Relaxed structures from a DFT study of MoH(NH3)Cp2 adsorbed on Mo/N-terminated β-Mo2N(001)

They can include metastable forms and reference structures, such as a clean host or a free molecule. Learned potentials proposed many of the starting structures, and made any amorphous part.

A slab (C10H14Mo109N55), relaxed in rev-vdW-DF2 with the first 108 atoms held:
188
Lattice="12.7318 0 0 0 12.7318 0 0 0 27.5" pbc="T T F"
Mo 2.132 0 6
Mo 6.376 0 6
Mo 10.62 0 6
Mo 2.132 4.244 6
Mo 6.376 4.244 6
Mo 10.62 4.244 6
Mo 2.132 8.488 6
Mo 6.376 8.488 6
Mo 10.62 8.488 6
N 0.01 0 6.094
N 4.254 0 6.094
N 8.498 0 6.094
N 0.01 4.244 6.094
N 4.254 4.244 6.094
N 8.498 4.244 6.094
N 0.01 8.488 6.094
N 4.254 8.488 6.094
N 8.498 8.488 6.094
Mo 0.01 2.122 6.189
Mo 4.254 2.122 6.189
Mo 8.498 2.122 6.189
Mo 0.01 6.366 6.189
Mo 4.254 6.366 6.189
Mo 8.498 6.366 6.189
Mo 0.01 10.61 6.189
Mo 4.254 10.61 6.189
Mo 8.498 10.61 6.189
Mo 2.132 2.122 7.997
Mo 6.376 2.122 7.997
Mo 10.62 2.122 7.997
Mo 2.132 6.366 7.997
Mo 6.376 6.366 7.997
Mo 10.62 6.366 7.997
Mo 2.132 10.61 7.997
Mo 6.376 10.61 7.997
Mo 10.62 10.61 7.997
N 2.132 0 8.091
N 6.376 0 8.091
N 10.62 0 8.091
N 2.132 4.244 8.091
N 6.376 4.244 8.091
N 10.62 4.244 8.091
N 2.132 8.488 8.091
N 6.376 8.488 8.091
N 10.62 8.488 8.091
Mo 0.01 0 8.185
Mo 4.254 0 8.185
Mo 8.498 0 8.185
Mo 0.01 4.244 8.185
Mo 4.254 4.244 8.185
Mo 8.498 4.244 8.185
Mo 0.01 8.488 8.185
Mo 4.254 8.488 8.185
Mo 8.498 8.488 8.185
Mo 0.01 2.122 9.993
Mo 4.254 2.122 9.993
Mo 8.498 2.122 9.993
Mo 0.01 6.366 9.993
Mo 4.254 6.366 9.993
Mo 8.498 6.366 9.993
Mo 0.01 10.61 9.993
Mo 4.254 10.61 9.993
Mo 8.498 10.61 9.993
N 2.132 2.122 10.088
N 6.376 2.122 10.088
N 10.62 2.122 10.088
N 2.132 6.366 10.088
N 6.376 6.366 10.088
N 10.62 6.366 10.088
N 2.132 10.61 10.088
N 6.376 10.61 10.088
N 10.62 10.61 10.088
Mo 2.132 0 10.182
Mo 6.376 0 10.182
Mo 10.62 0 10.182
Mo 2.132 4.244 10.182
Mo 6.376 4.244 10.182
Mo 10.62 4.244 10.182
Mo 2.132 8.488 10.182
Mo 6.376 8.488 10.182
Mo 10.62 8.488 10.182
Mo 0.01 0 11.99
Mo 4.254 0 11.99
Mo 8.498 0 11.99
Mo 0.01 4.244 11.99
Mo 4.254 4.244 11.99
Mo 8.498 4.244 11.99
Mo 0.01 8.488 11.99
Mo 4.254 8.488 11.99
Mo 8.498 8.488 11.99
N 0.01 2.122 12.084
N 4.254 2.122 12.084
N 8.498 2.122 12.084
N 0.01 6.366 12.084
N 4.254 6.366 12.084
N 8.498 6.366 12.084
N 0.01 10.61 12.084
N 4.254 10.61 12.084
N 8.498 10.61 12.084
Mo 2.132 2.122 12.178
Mo 6.376 2.122 12.178
Mo 10.62 2.122 12.178
Mo 2.132 6.366 12.178
Mo 6.376 6.366 12.178
Mo 10.62 6.366 12.178
Mo 2.132 10.61 12.178
Mo 6.376 10.61 12.178
Mo 10.62 10.61 12.178
Mo 10.618 8.522 13.838
Mo 10.624 4.213 13.981
N 0.005 12.717 14.041
N 4.256 0.004 14.062
N 4.246 4.248 14.061
Mo 6.388 4.235 14.149
N 8.51 4.224 14.052
N 12.73 4.235 14.057
N 0.005 8.473 14.054
N 4.257 8.488 14.088
N 8.506 8.473 14.062
N 8.516 12.727 14.063
Mo 6.375 0.006 14.157
Mo 0.021 2.125 14.233
Mo 4.302 2.126 14.248
Mo 2.094 4.258 14.157
Mo 2.099 8.476 14.199
Mo 6.417 8.458 14.208
Mo 12.724 10.611 14.247
Mo 2.116 12.726 14.151
Mo 10.628 12.683 14.167
Mo 8.441 2.112 14.251
Mo 8.484 6.348 14.27
Mo 0.061 6.359 14.26
Mo 4.244 6.378 14.269
Mo 4.238 10.614 14.263
Mo 8.524 10.601 14.261
N 10.614 8.423 15.813
Mo 2.081 2.127 15.995
Mo 6.38 2.101 15.977
Mo 4.287 4.24 16.047
N 10.63 4.172 16.044
Mo 2.17 6.396 15.992
Mo 6.363 6.376 15.981
Mo 10.689 6.383 16.033
Mo 10.625 10.514 16.011
Mo 2.15 10.627 15.986
Mo 6.362 10.602 15.975
Mo 8.442 0.004 16.053
Mo 12.682 0.085 16.067
Mo 8.387 4.251 16.092
Mo 0.024 8.522 16.094
Mo 4.244 8.529 16.079
Mo 8.48 8.534 16.121
Mo 4.26 12.723 16.058
Mo 10.729 2.083 16.199
Mo 0.097 4.116 16.163
N 2.229 4.326 16.298
N 10.533 12.618 16.32
N 2.118 12.723 16.282
N 6.345 12.722 16.349
N 6.331 4.223 16.354
N 2.146 8.514 16.384
N 6.347 8.479 16.392
H 8.683 5.159 17.708
C 12.27 1.6 17.802
C 0.629 2.607 17.762
H 1.701 2.279 18.015
Mo 10.405 4.586 18
C 11.79 7.877 18.137
C 11.387 9.285 18.136
H 12.522 0.554 18.173
C 10.554 7.026 18.157
C 9.391 7.977 18.192
C 9.91 9.342 18.169
C 0.18 3.782 18.532
C 11.141 2.228 18.562
H 11.985 10.051 18.632
H 12.682 7.548 18.681
H 9.391 10.167 18.66
H 8.486 7.733 18.758
H 0.889 4.499 18.949
H 10.599 6.285 19.047
H 10.414 1.589 19.07
C 11.687 3.431 19.252
H 8.364 3.593 19.536
N 9.057 4.28 19.857
H 8.533 5.115 20.134
H 11.642 3.532 20.345
H 9.519 3.902 20.69

A slab (C10H14Mo109N55), relaxed in rev-vdW-DF2 with the first 108 atoms held:
188
Lattice="12.7318 0 0 0 12.7318 0 0 0 27.5" pbc="T T F"
Mo 2.132 0 6
Mo 6.376 0 6
Mo 10.62 0 6
Mo 2.132 4.244 6
Mo 6.376 4.244 6
Mo 10.62 4.244 6
Mo 2.132 8.488 6
Mo 6.376 8.488 6
Mo 10.62 8.488 6
N 0.01 0 6.094
N 4.254 0 6.094
N 8.498 0 6.094
N 0.01 4.244 6.094
N 4.254 4.244 6.094
N 8.498 4.244 6.094
N 0.01 8.488 6.094
N 4.254 8.488 6.094
N 8.498 8.488 6.094
Mo 0.01 2.122 6.189
Mo 4.254 2.122 6.189
Mo 8.498 2.122 6.189
Mo 0.01 6.366 6.189
Mo 4.254 6.366 6.189
Mo 8.498 6.366 6.189
Mo 0.01 10.61 6.189
Mo 4.254 10.61 6.189
Mo 8.498 10.61 6.189
Mo 2.132 2.122 7.997
Mo 6.376 2.122 7.997
Mo 10.62 2.122 7.997
Mo 2.132 6.366 7.997
Mo 6.376 6.366 7.997
Mo 10.62 6.366 7.997
Mo 2.132 10.61 7.997
Mo 6.376 10.61 7.997
Mo 10.62 10.61 7.997
N 2.132 0 8.091
N 6.376 0 8.091
N 10.62 0 8.091
N 2.132 4.244 8.091
N 6.376 4.244 8.091
N 10.62 4.244 8.091
N 2.132 8.488 8.091
N 6.376 8.488 8.091
N 10.62 8.488 8.091
Mo 0.01 0 8.185
Mo 4.254 0 8.185
Mo 8.498 0 8.185
Mo 0.01 4.244 8.185
Mo 4.254 4.244 8.185
Mo 8.498 4.244 8.185
Mo 0.01 8.488 8.185
Mo 4.254 8.488 8.185
Mo 8.498 8.488 8.185
Mo 0.01 2.122 9.993
Mo 4.254 2.122 9.993
Mo 8.498 2.122 9.993
Mo 0.01 6.366 9.993
Mo 4.254 6.366 9.993
Mo 8.498 6.366 9.993
Mo 0.01 10.61 9.993
Mo 4.254 10.61 9.993
Mo 8.498 10.61 9.993
N 2.132 2.122 10.088
N 6.376 2.122 10.088
N 10.62 2.122 10.088
N 2.132 6.366 10.088
N 6.376 6.366 10.088
N 10.62 6.366 10.088
N 2.132 10.61 10.088
N 6.376 10.61 10.088
N 10.62 10.61 10.088
Mo 2.132 0 10.182
Mo 6.376 0 10.182
Mo 10.62 0 10.182
Mo 2.132 4.244 10.182
Mo 6.376 4.244 10.182
Mo 10.62 4.244 10.182
Mo 2.132 8.488 10.182
Mo 6.376 8.488 10.182
Mo 10.62 8.488 10.182
Mo 0.01 0 11.99
Mo 4.254 0 11.99
Mo 8.498 0 11.99
Mo 0.01 4.244 11.99
Mo 4.254 4.244 11.99
Mo 8.498 4.244 11.99
Mo 0.01 8.488 11.99
Mo 4.254 8.488 11.99
Mo 8.498 8.488 11.99
N 0.01 2.122 12.084
N 4.254 2.122 12.084
N 8.498 2.122 12.084
N 0.01 6.366 12.084
N 4.254 6.366 12.084
N 8.498 6.366 12.084
N 0.01 10.61 12.084
N 4.254 10.61 12.084
N 8.498 10.61 12.084
Mo 2.132 2.122 12.178
Mo 6.376 2.122 12.178
Mo 10.62 2.122 12.178
Mo 2.132 6.366 12.178
Mo 6.376 6.366 12.178
Mo 10.62 6.366 12.178
Mo 2.132 10.61 12.178
Mo 6.376 10.61 12.178
Mo 10.62 10.61 12.178
Mo 6.37 4.24 13.839
Mo 2.15 4.237 13.94
N 0.011 8.486 14.046
N 4.258 8.499 14.047
N 0.008 12.722 14.025
N 4.251 0.003 14.057
N 8.495 0 14.067
N 0.02 4.241 14.123
N 4.256 4.236 14.066
N 8.508 4.244 14.066
Mo 2.139 8.55 14.115
N 8.496 8.488 14.06
Mo 2.124 12.716 14.124
Mo 6.384 0.016 14.179
Mo 10.636 0.017 14.157
Mo 4.271 2.113 14.243
Mo 12.702 2.136 14.239
Mo 10.62 4.256 14.232
Mo 12.673 6.356 14.241
Mo 6.377 8.516 14.152
Mo 10.615 8.497 14.156
Mo 0.029 10.607 14.25
Mo 8.509 2.124 14.251
Mo 4.262 6.344 14.256
Mo 8.537 6.364 14.257
Mo 4.251 10.611 14.268
Mo 8.507 10.615 14.274
N 6.34 4.265 15.818
Mo 2.121 6.375 15.93
Mo 10.693 2.131 16.025
Mo 6.378 2.176 15.988
N 2.067 4.236 16.019
Mo 6.354 6.321 15.994
Mo 10.636 6.406 15.995
Mo 0.01 8.489 16.029
Mo 4.239 8.467 16.033
Mo 2.136 10.592 15.989
Mo 6.381 10.598 15.998
Mo 10.623 10.628 15.985
Mo 4.325 12.701 16.047
Mo 0.053 0.065 16.063
Mo 2.046 2.108 16.142
Mo 8.463 4.228 16.108
Mo 8.497 8.508 16.051
Mo 8.482 12.717 16.06
Mo 4.276 4.095 16.188
Mo 12.636 4.112 16.232
N 2.218 12.65 16.242
N 10.623 0.001 16.29
N 2.124 8.502 16.282
N 6.363 8.5 16.317
N 10.623 8.516 16.329
N 10.511 4.331 16.409
N 6.407 12.725 16.357
H 2.893 6.273 17.634
C 0.523 1.499 17.768
C 12.248 2.591 17.829
Mo 2.466 4.529 17.987
H 0.212 0.43 18.075
H 11.191 2.325 18.146
C 5.683 3.175 18.081
C 7.146 3.438 18.114
C 6.045 5.575 18.14
C 4.97 4.494 18.211
C 7.353 4.881 18.169
C 1.714 1.954 18.499
H 5.283 2.308 18.614
H 7.819 2.742 18.617
C 0.145 3.708 18.605
H 8.208 5.311 18.697
H 5.928 6.471 18.764
H 2.446 1.245 18.89
H 12.245 4.416 19.148
H 4.29 4.515 19.126
C 1.382 3.175 19.239
H 1.441 6.533 19.536
N 2.157 5.868 19.849
H 2.977 6.424 20.106
H 1.519 3.209 20.329
H 1.812 5.4 20.693

A slab (C10H14Mo109N55), relaxed in rev-vdW-DF2 with the first 108 atoms held:
188
Lattice="12.7318 0 0 0 12.7318 0 0 0 27.5" pbc="T T F"
Mo 2.132 0 6
Mo 6.376 0 6
Mo 10.62 0 6
Mo 2.132 4.244 6
Mo 6.376 4.244 6
Mo 10.62 4.244 6
Mo 2.132 8.488 6
Mo 6.376 8.488 6
Mo 10.62 8.488 6
N 0.01 0 6.094
N 4.254 0 6.094
N 8.498 0 6.094
N 0.01 4.244 6.094
N 4.254 4.244 6.094
N 8.498 4.244 6.094
N 0.01 8.488 6.094
N 4.254 8.488 6.094
N 8.498 8.488 6.094
Mo 0.01 2.122 6.189
Mo 4.254 2.122 6.189
Mo 8.498 2.122 6.189
Mo 0.01 6.366 6.189
Mo 4.254 6.366 6.189
Mo 8.498 6.366 6.189
Mo 0.01 10.61 6.189
Mo 4.254 10.61 6.189
Mo 8.498 10.61 6.189
Mo 2.132 2.122 7.997
Mo 6.376 2.122 7.997
Mo 10.62 2.122 7.997
Mo 2.132 6.366 7.997
Mo 6.376 6.366 7.997
Mo 10.62 6.366 7.997
Mo 2.132 10.61 7.997
Mo 6.376 10.61 7.997
Mo 10.62 10.61 7.997
N 2.132 0 8.091
N 6.376 0 8.091
N 10.62 0 8.091
N 2.132 4.244 8.091
N 6.376 4.244 8.091
N 10.62 4.244 8.091
N 2.132 8.488 8.091
N 6.376 8.488 8.091
N 10.62 8.488 8.091
Mo 0.01 0 8.185
Mo 4.254 0 8.185
Mo 8.498 0 8.185
Mo 0.01 4.244 8.185
Mo 4.254 4.244 8.185
Mo 8.498 4.244 8.185
Mo 0.01 8.488 8.185
Mo 4.254 8.488 8.185
Mo 8.498 8.488 8.185
Mo 0.01 2.122 9.993
Mo 4.254 2.122 9.993
Mo 8.498 2.122 9.993
Mo 0.01 6.366 9.993
Mo 4.254 6.366 9.993
Mo 8.498 6.366 9.993
Mo 0.01 10.61 9.993
Mo 4.254 10.61 9.993
Mo 8.498 10.61 9.993
N 2.132 2.122 10.088
N 6.376 2.122 10.088
N 10.62 2.122 10.088
N 2.132 6.366 10.088
N 6.376 6.366 10.088
N 10.62 6.366 10.088
N 2.132 10.61 10.088
N 6.376 10.61 10.088
N 10.62 10.61 10.088
Mo 2.132 0 10.182
Mo 6.376 0 10.182
Mo 10.62 0 10.182
Mo 2.132 4.244 10.182
Mo 6.376 4.244 10.182
Mo 10.62 4.244 10.182
Mo 2.132 8.488 10.182
Mo 6.376 8.488 10.182
Mo 10.62 8.488 10.182
Mo 0.01 0 11.99
Mo 4.254 0 11.99
Mo 8.498 0 11.99
Mo 0.01 4.244 11.99
Mo 4.254 4.244 11.99
Mo 8.498 4.244 11.99
Mo 0.01 8.488 11.99
Mo 4.254 8.488 11.99
Mo 8.498 8.488 11.99
N 0.01 2.122 12.084
N 4.254 2.122 12.084
N 8.498 2.122 12.084
N 0.01 6.366 12.084
N 4.254 6.366 12.084
N 8.498 6.366 12.084
N 0.01 10.61 12.084
N 4.254 10.61 12.084
N 8.498 10.61 12.084
Mo 2.132 2.122 12.178
Mo 6.376 2.122 12.178
Mo 10.62 2.122 12.178
Mo 2.132 6.366 12.178
Mo 6.376 6.366 12.178
Mo 10.62 6.366 12.178
Mo 2.132 10.61 12.178
Mo 6.376 10.61 12.178
Mo 10.62 10.61 12.178
N 0.015 -0.001 14.046
N 8.495 4.237 14.03
N 8.507 8.49 14.04
N 8.501 12.727 14.038
Mo 2.134 0 14.149
N 4.256 -0.001 14.058
Mo 6.376 0.004 14.138
Mo 10.62 0.037 14.106
N 0.005 4.247 14.051
N 4.256 4.245 14.064
Mo 10.614 4.21 14.106
N 4.258 8.481 14.061
N 12.723 8.483 14.053
Mo 8.512 2.119 14.249
Mo 6.392 4.24 14.158
Mo 2.132 4.263 14.152
Mo 8.473 6.377 14.229
Mo 2.102 8.47 14.157
Mo 6.41 8.494 14.166
Mo 10.6 8.487 14.216
Mo 4.274 2.123 14.259
Mo 12.72 2.117 14.259
Mo 0.044 6.363 14.256
Mo 4.194 6.366 14.251
Mo 4.255 10.606 14.257
Mo 8.457 10.594 14.251
Mo 12.724 10.591 14.257
Mo 2.163 10.622 15.946
Mo 0.003 0.003 16.035
Mo 8.492 0.001 16.022
Mo 2.144 2.118 15.963
Mo 6.374 2.128 15.979
Mo 10.626 2.107 15.984
Mo 0.069 4.21 16.045
Mo 2.137 6.361 15.977
Mo 6.418 6.365 16.008
Mo 6.376 10.627 15.976
Mo 10.699 10.638 15.969
Mo 4.266 0.002 16.055
Mo 4.236 4.22 16.059
Mo 8.508 4.303 16.061
Mo 10.512 6.341 16.091
Mo 0.058 8.483 16.14
Mo 4.218 8.492 16.053
N 10.688 4.171 16.226
Mo 8.395 8.329 16.188
N 2.133 0.003 16.311
N 6.385 0.016 16.309
N 10.614 0.011 16.295
N 2.152 4.247 16.345
N 6.364 4.228 16.295
N 2.144 8.493 16.335
N 6.279 8.549 16.314
N 10.595 8.538 16.38
C 8.994 5.748 17.769
C 7.936 6.778 17.801
H 12.406 7.863 17.918
H 8.765 4.678 18.108
H 6.87 6.489 18.081
H 8.695 10.365 18.084
C 10.223 6.344 18.296
Mo 11.359 9.297 18.327
C 8.482 7.991 18.412
H 9.608 11.62 18.642
H 0.762 11.777 18.56
H 1.683 9.234 18.708
H 10.976 5.719 18.786
N 9.441 10.614 18.759
C 9.898 7.698 18.895
H 7.814 8.602 19.025
C 0.31 10.961 19.122
C 0.789 9.621 19.189
H 9.078 10.457 19.707
C 11.907 11.05 19.949
H 9.932 7.652 20.003
C 12.704 8.9 20.127
H 11.311 11.948 20.092
H 0.117 7.868 20.433
C 11.689 9.784 20.58
H 10.908 9.55 21.299

A slab (C10H14Mo109N55), relaxed in rev-vdW-DF2 with the first 108 atoms held:
188
Lattice="12.7318 0 0 0 12.7318 0 0 0 27.5" pbc="T T F"
Mo 2.132 0 6
Mo 6.376 0 6
Mo 10.62 0 6
Mo 2.132 4.244 6
Mo 6.376 4.244 6
Mo 10.62 4.244 6
Mo 2.132 8.488 6
Mo 6.376 8.488 6
Mo 10.62 8.488 6
N 0.01 0 6.094
N 4.254 0 6.094
N 8.498 0 6.094
N 0.01 4.244 6.094
N 4.254 4.244 6.094
N 8.498 4.244 6.094
N 0.01 8.488 6.094
N 4.254 8.488 6.094
N 8.498 8.488 6.094
Mo 0.01 2.122 6.189
Mo 4.254 2.122 6.189
Mo 8.498 2.122 6.189
Mo 0.01 6.366 6.189
Mo 4.254 6.366 6.189
Mo 8.498 6.366 6.189
Mo 0.01 10.61 6.189
Mo 4.254 10.61 6.189
Mo 8.498 10.61 6.189
Mo 2.132 2.122 7.997
Mo 6.376 2.122 7.997
Mo 10.62 2.122 7.997
Mo 2.132 6.366 7.997
Mo 6.376 6.366 7.997
Mo 10.62 6.366 7.997
Mo 2.132 10.61 7.997
Mo 6.376 10.61 7.997
Mo 10.62 10.61 7.997
N 2.132 0 8.091
N 6.376 0 8.091
N 10.62 0 8.091
N 2.132 4.244 8.091
N 6.376 4.244 8.091
N 10.62 4.244 8.091
N 2.132 8.488 8.091
N 6.376 8.488 8.091
N 10.62 8.488 8.091
Mo 0.01 0 8.185
Mo 4.254 0 8.185
Mo 8.498 0 8.185
Mo 0.01 4.244 8.185
Mo 4.254 4.244 8.185
Mo 8.498 4.244 8.185
Mo 0.01 8.488 8.185
Mo 4.254 8.488 8.185
Mo 8.498 8.488 8.185
Mo 0.01 2.122 9.993
Mo 4.254 2.122 9.993
Mo 8.498 2.122 9.993
Mo 0.01 6.366 9.993
Mo 4.254 6.366 9.993
Mo 8.498 6.366 9.993
Mo 0.01 10.61 9.993
Mo 4.254 10.61 9.993
Mo 8.498 10.61 9.993
N 2.132 2.122 10.088
N 6.376 2.122 10.088
N 10.62 2.122 10.088
N 2.132 6.366 10.088
N 6.376 6.366 10.088
N 10.62 6.366 10.088
N 2.132 10.61 10.088
N 6.376 10.61 10.088
N 10.62 10.61 10.088
Mo 2.132 0 10.182
Mo 6.376 0 10.182
Mo 10.62 0 10.182
Mo 2.132 4.244 10.182
Mo 6.376 4.244 10.182
Mo 10.62 4.244 10.182
Mo 2.132 8.488 10.182
Mo 6.376 8.488 10.182
Mo 10.62 8.488 10.182
Mo 0.01 0 11.99
Mo 4.254 0 11.99
Mo 8.498 0 11.99
Mo 0.01 4.244 11.99
Mo 4.254 4.244 11.99
Mo 8.498 4.244 11.99
Mo 0.01 8.488 11.99
Mo 4.254 8.488 11.99
Mo 8.498 8.488 11.99
N 0.01 2.122 12.084
N 4.254 2.122 12.084
N 8.498 2.122 12.084
N 0.01 6.366 12.084
N 4.254 6.366 12.084
N 8.498 6.366 12.084
N 0.01 10.61 12.084
N 4.254 10.61 12.084
N 8.498 10.61 12.084
Mo 2.132 2.122 12.178
Mo 6.376 2.122 12.178
Mo 10.62 2.122 12.178
Mo 2.132 6.366 12.178
Mo 6.376 6.366 12.178
Mo 10.62 6.366 12.178
Mo 2.132 10.61 12.178
Mo 6.376 10.61 12.178
Mo 10.62 10.61 12.178
N 4.258 0.025 14.01
N 8.502 4.232 14.029
N 4.253 8.505 14.015
N 8.478 8.486 14.046
N 12.73 8.49 14.04
N 8.504 12.715 14.049
N 0.015 0.006 14.056
Mo 2.145 0.017 14.126
N 4.261 4.25 14.067
Mo 6.375 4.169 14.056
N 0.012 4.256 14.069
Mo 2.128 8.471 14.127
Mo 10.588 8.478 14.139
Mo 6.362 12.711 14.132
Mo 8.479 2.102 14.245
Mo 2.155 4.256 14.169
Mo 10.612 4.266 14.174
Mo 0.015 6.379 14.249
Mo 4.183 6.403 14.238
Mo 8.597 6.376 14.216
Mo 6.382 8.456 14.228
Mo 8.544 10.585 14.241
Mo 10.625 12.722 14.153
Mo 0.041 2.141 14.271
Mo 4.261 2.107 14.276
Mo 12.703 10.625 14.258
Mo 4.302 10.651 14.25
Mo 8.505 0.007 16.035
Mo 2.141 2.143 15.991
Mo 6.396 2.069 15.966
Mo 10.632 2.128 15.972
Mo 2.258 6.411 16.039
Mo 10.549 6.414 16.024
Mo 12.703 8.528 16.032
Mo 10.617 10.622 15.972
Mo 2.131 10.653 16.02
Mo 12.682 0.034 16.051
Mo 0.042 4.259 16.063
Mo 8.585 4.254 16.052
Mo 4.221 4.35 16.076
Mo 6.464 6.188 16.128
Mo 4.101 8.634 16.098
Mo 6.299 10.565 16.05
Mo 4.275 12.676 16.107
N 2.105 0.062 16.229
N 6.381 4.077 16.157
Mo 8.424 8.333 16.206
N 2.009 8.519 16.243
N 10.594 0.018 16.337
N 2.125 4.255 16.345
N 10.689 4.254 16.319
N 6.258 8.402 16.347
N 10.603 8.565 16.275
N 6.397 12.693 16.268
C 8.122 5.665 17.749
H 3.069 6.645 17.732
C 8.99 6.858 17.831
Mo 4.984 7.061 17.885
C 5.126 10.548 18.006
H 8.554 4.659 18.09
H 10.085 6.735 18.109
C 4.193 9.387 18.247
C 4.354 11.806 18.234
H 6.145 10.461 18.449
C 6.879 5.964 18.491
C 8.222 7.946 18.456
C 2.866 10.019 18.468
C 2.996 11.396 18.525
H 1.968 9.465 18.744
H 2.188 12.082 18.784
H 4.803 12.649 18.774
H 6.443 5.121 19.038
C 6.933 7.344 19.007
H 8.725 8.716 19.046
H 4.511 8.737 19.122
H 3.928 5.051 19.506
N 4.188 6.01 19.761
H 3.334 6.459 20.105
H 6.764 7.515 20.082
H 4.859 5.963 20.536
